Relaxed structures from a DFT study of one Sn atom on free-standing pristine monolayer 1H-WS2

They can include metastable forms and reference structures, such as a clean host or a free molecule. Learned potentials proposed many of the starting structures, and made any amorphous part.

A slab (S54SnW27), relaxed in r2SCAN+rVV10:
82
Lattice="14.2655 8.2362 0 -14.2655 8.2362 0 0 0 17" pbc="T T F"
S -1.567 0.904 5.672
S -6.323 3.65 5.668
S 3.189 3.65 5.668
S -3.154 3.656 5.657
S 0.021 3.656 5.657
S -11.078 6.395 5.669
S -7.908 6.395 5.668
S -4.738 6.397 5.668
S -1.567 6.394 5.669
S 1.605 6.396 5.668
S 4.774 6.395 5.668
S 7.944 6.395 5.67
S -12.655 9.139 5.658
S -9.49 9.14 5.668
S -6.322 9.14 5.67
S -3.152 9.139 5.668
S 0.018 9.139 5.668
S 3.188 9.14 5.67
S 6.356 9.14 5.668
S 9.521 9.138 5.657
S -7.906 11.886 5.669
S -4.738 11.884 5.668
S -1.567 11.884 5.668
S 1.604 11.883 5.668
S 4.772 11.886 5.668
S -3.157 14.625 5.658
S 0.023 14.625 5.658
W -3.171 1.83 7.217
W 0.037 1.83 7.218
W -7.908 4.565 7.231
W -4.736 4.566 7.229
W -1.567 4.558 7.228
W 1.602 4.566 7.23
W 4.774 4.565 7.232
W -12.668 7.313 7.228
W -9.492 7.311 7.232
W -6.323 7.31 7.232
W -3.153 7.309 7.232
W 0.019 7.309 7.232
W 3.189 7.31 7.232
W 6.358 7.311 7.232
W 9.534 7.313 7.228
W -11.077 10.053 7.23
W -7.907 10.056 7.233
W -4.736 10.054 7.233
W -1.567 10.054 7.232
W 1.602 10.054 7.232
W 4.773 10.056 7.232
W 7.943 10.053 7.229
W -6.321 12.8 7.232
W -3.154 12.801 7.23
W 0.02 12.801 7.23
W 3.187 12.8 7.232
W -1.567 15.525 7.218
S -1.567 0.904 8.774
S -6.322 3.649 8.793
S -3.153 3.646 8.794
S 0.019 3.645 8.795
S 3.188 3.649 8.794
S -11.081 6.397 8.793
S -7.908 6.395 8.796
S -4.737 6.394 8.795
S -1.567 6.39 8.793
S 1.603 6.394 8.795
S 4.774 6.395 8.796
S 7.948 6.397 8.793
S -12.665 9.143 8.795
S -9.493 9.141 8.795
S -6.322 9.14 8.796
S -3.151 9.139 8.796
S 0.017 9.139 8.796
S 3.188 9.14 8.796
S 6.359 9.141 8.795
S 9.531 9.143 8.795
S -7.907 11.887 8.796
S -4.736 11.886 8.795
S -1.567 11.886 8.794
S 1.603 11.885 8.795
S 4.773 11.887 8.796
S -3.148 14.632 8.795
S 0.015 14.632 8.795
Sn -1.558 0.92 11.343

A slab (S54SnW27), relaxed in r2SCAN+rVV10:
82
Lattice="14.2655 8.2362 0 -14.2655 8.2362 0 0 0 17" pbc="T T F"
S 1.583 0.915 5.672
S -6.342 3.661 5.669
S -3.172 3.661 5.668
S -0.004 3.667 5.658
S 3.171 3.668 5.658
S 6.34 3.661 5.668
S -7.927 6.406 5.669
S -4.757 6.406 5.669
S -1.587 6.407 5.668
S 1.584 6.405 5.67
S 4.755 6.408 5.669
S 7.925 6.406 5.669
S 11.095 6.406 5.67
S -9.504 9.15 5.658
S 12.672 9.15 5.658
S -6.339 9.152 5.668
S -3.171 9.151 5.67
S -0.001 9.15 5.669
S 3.169 9.15 5.669
S 6.339 9.151 5.67
S 9.507 9.152 5.668
S -4.755 11.897 5.669
S -1.587 11.895 5.669
S 1.584 11.895 5.668
S 4.755 11.895 5.668
S -0.006 14.637 5.658
S 3.174 14.636 5.658
W -0.02 1.841 7.218
W 3.187 1.841 7.218
W -4.758 4.576 7.232
W -1.585 4.577 7.23
W 1.584 4.569 7.228
W 4.753 4.577 7.23
W 7.925 4.576 7.232
W -9.517 7.324 7.228
W -6.341 7.322 7.232
W -3.172 7.321 7.233
W -0.002 7.32 7.232
W 3.17 7.321 7.232
W 6.34 7.321 7.233
W 9.509 7.322 7.232
W 12.685 7.324 7.229
W -7.926 10.065 7.23
W -4.756 10.067 7.233
W -1.585 10.066 7.233
W 1.584 10.065 7.232
W 4.753 10.066 7.233
W 7.924 10.067 7.233
W 11.094 10.064 7.23
W -3.17 12.811 7.232
W -0.003 12.813 7.23
W 3.17 12.812 7.23
W 6.338 12.811 7.232
W 1.584 15.536 7.218
S -1.583 0.918 8.795
S 1.584 0.915 8.774
S -6.342 3.662 8.796
S -3.171 3.66 8.794
S -0.002 3.656 8.795
S 3.17 3.656 8.795
S 6.339 3.66 8.794
S -11.1 6.407 8.795
S -7.931 6.408 8.793
S -4.758 6.406 8.796
S -1.587 6.405 8.795
S 1.584 6.401 8.793
S 4.754 6.405 8.795
S 7.925 6.406 8.796
S 11.099 6.409 8.794
S -9.514 9.154 8.795
S -6.342 9.152 8.795
S -3.171 9.151 8.796
S 0 9.15 8.796
S 3.168 9.15 8.796
S 6.339 9.151 8.796
S 9.51 9.152 8.796
S -4.756 11.898 8.796
S -1.585 11.897 8.796
S 1.584 11.897 8.794
S 4.753 11.897 8.795
S 0.003 14.643 8.795
Sn 1.587 0.914 11.342

A slab (S54SnW27), relaxed in r2SCAN+rVV10:
82
Lattice="14.2655 8.2362 0 -14.2655 8.2362 0 0 0 17" pbc="T T F"
S 12.217 8.884 6.708
S 1.581 6.695 6.839
S -9.262 9.004 6.838
S 0.066 3.92 6.921
S -7.853 6.326 6.92
S -4.728 6.367 6.934
S 4.706 6.397 6.932
S 7.83 6.352 6.927
S -1.587 6.462 6.93
S -12.424 9.08 6.92
S -6.267 9.091 6.921
S -3.164 9.149 6.923
S 6.259 9.127 6.922
S 9.322 9.079 6.915
S 3.154 9.246 6.921
S -0.034 9.254 6.921
S -4.817 11.839 6.922
S -7.958 11.859 6.932
S -1.628 11.912 6.927
S 1.564 11.941 6.934
S 4.756 11.904 6.923
S 7.916 11.852 6.927
S -3.327 14.516 6.915
S 3.217 14.613 6.93
S -3.184 3.631 6.953
S 3.104 3.623 6.987
S -0.033 14.646 6.953
Sn -0.733 1.406 8.503
W 1.375 2.625 8.5
W -4.763 4.534 8.498
W 4.737 4.566 8.497
W -1.63 4.652 8.499
W 1.581 5.07 8.498
W -9.398 7.242 8.498
W -6.297 7.269 8.497
W -3.162 7.334 8.498
W 6.269 7.3 8.497
W 9.388 7.251 8.497
W 3.164 7.44 8.497
W -0.012 7.458 8.498
W -10.669 9.816 8.498
W -7.826 10.002 8.497
W -4.742 10.027 8.497
W 7.819 10.024 8.497
W 10.842 9.99 8.499
W -1.615 10.105 8.497
W 1.561 10.131 8.497
W 4.728 10.098 8.497
W -3.261 12.741 8.497
W -6.395 12.761 8.497
W -0.041 12.827 8.498
W 3.185 12.813 8.498
W 6.358 12.768 8.497
W -1.778 15.376 8.499
W 1.628 15.481 8.499
S -3.185 3.631 10.045
S 3.106 3.624 10.01
S -0.033 14.645 10.044
S 0.067 3.922 10.079
S -7.853 6.326 10.074
S -4.728 6.367 10.061
S 4.707 6.397 10.062
S 7.83 6.351 10.067
S -1.587 6.463 10.067
S -12.421 9.079 10.079
S -6.267 9.092 10.073
S -3.164 9.149 10.071
S 6.258 9.127 10.071
S 9.32 9.078 10.081
S 3.155 9.246 10.073
S -0.034 9.255 10.075
S -4.818 11.839 10.071
S -7.957 11.86 10.061
S -1.629 11.912 10.068
S 1.565 11.94 10.061
S 4.756 11.904 10.071
S 7.916 11.852 10.068
S -3.329 14.515 10.081
S 3.218 14.612 10.067
S 1.582 6.697 10.157
S -9.261 9.004 10.157
S 12.212 8.882 10.292

A slab (S54SnW27), relaxed in r2SCAN+rVV10:
82
Lattice="14.2655 8.2362 0 -14.2655 8.2362 0 0 0 17" pbc="T T F"
S 1.614 1.421 6.228
S -0.377 14.315 6.334
S 12.563 9.187 6.546
S -3.2 3.694 6.65
S -0.055 3.817 6.586
S 3.207 3.798 6.611
S -7.763 6.305 6.586
S 10.934 6.364 6.631
S -9.435 9.234 6.558
S 6.352 3.678 6.688
S -4.703 6.403 6.674
S 7.867 6.402 6.704
S -1.593 6.462 6.683
S 1.583 6.473 6.687
S 4.75 6.451 6.707
S 9.442 9.148 6.671
S -6.321 9.166 6.687
S -3.188 9.152 6.712
S -0.005 9.171 6.733
S 3.175 9.175 6.748
S 6.32 9.157 6.732
S -1.67 11.812 6.696
S -4.802 11.883 6.699
S 7.913 11.875 6.717
S 1.625 11.899 6.806
S 4.716 11.9 6.816
S -10.988 6.347 6.999
Sn -13.285 7.673 7.33
W 3.198 1.937 8.113
W -0.07 1.952 8.062
W 12.541 7.302 8.112
W -9.227 7.416 8.077
W -4.747 4.58 8.248
W -1.606 4.617 8.215
W 1.575 4.611 8.197
W 4.757 4.604 8.242
W -6.275 7.311 8.224
W 9.455 7.317 8.244
W -7.944 10.077 8.232
W 11.062 10.076 8.183
W -0.072 12.723 8.242
W -3.228 12.804 8.248
W -7.9 4.572 8.295
W 7.9 4.578 8.275
W -3.168 7.326 8.269
W -0.013 7.33 8.269
W 3.163 7.333 8.285
W 6.325 7.325 8.289
W 1.572 10.049 8.32
W 4.774 10.045 8.328
W -4.771 10.069 8.273
W -1.626 10.05 8.293
W 7.919 10.058 8.28
W 3.187 12.736 8.501
W -11.51 7.291 9.166
S -1.572 0.911 9.656
S 1.58 1.088 9.714
S -0.018 3.664 9.735
S -0.083 14.646 9.684
S -3.16 3.645 9.781
S 6.309 3.645 9.823
S -6.304 3.661 9.839
S 3.157 3.672 9.753
S -7.882 6.445 9.782
S -4.739 6.397 9.826
S -1.591 6.399 9.825
S 1.569 6.387 9.817
S 4.741 6.397 9.843
S 7.91 6.403 9.843
S 11.072 6.423 9.777
S -9.635 9.097 9.795
S -6.364 9.142 9.804
S 9.532 9.154 9.804
S -4.784 11.898 9.837
S -1.647 11.898 9.834
S -3.202 9.143 9.852
S -0.033 9.127 9.859
S 3.167 9.131 9.881
S 6.366 9.13 9.873
S 1.444 11.834 9.886
S 4.858 11.825 9.923
S 3.08 14.036 10.772
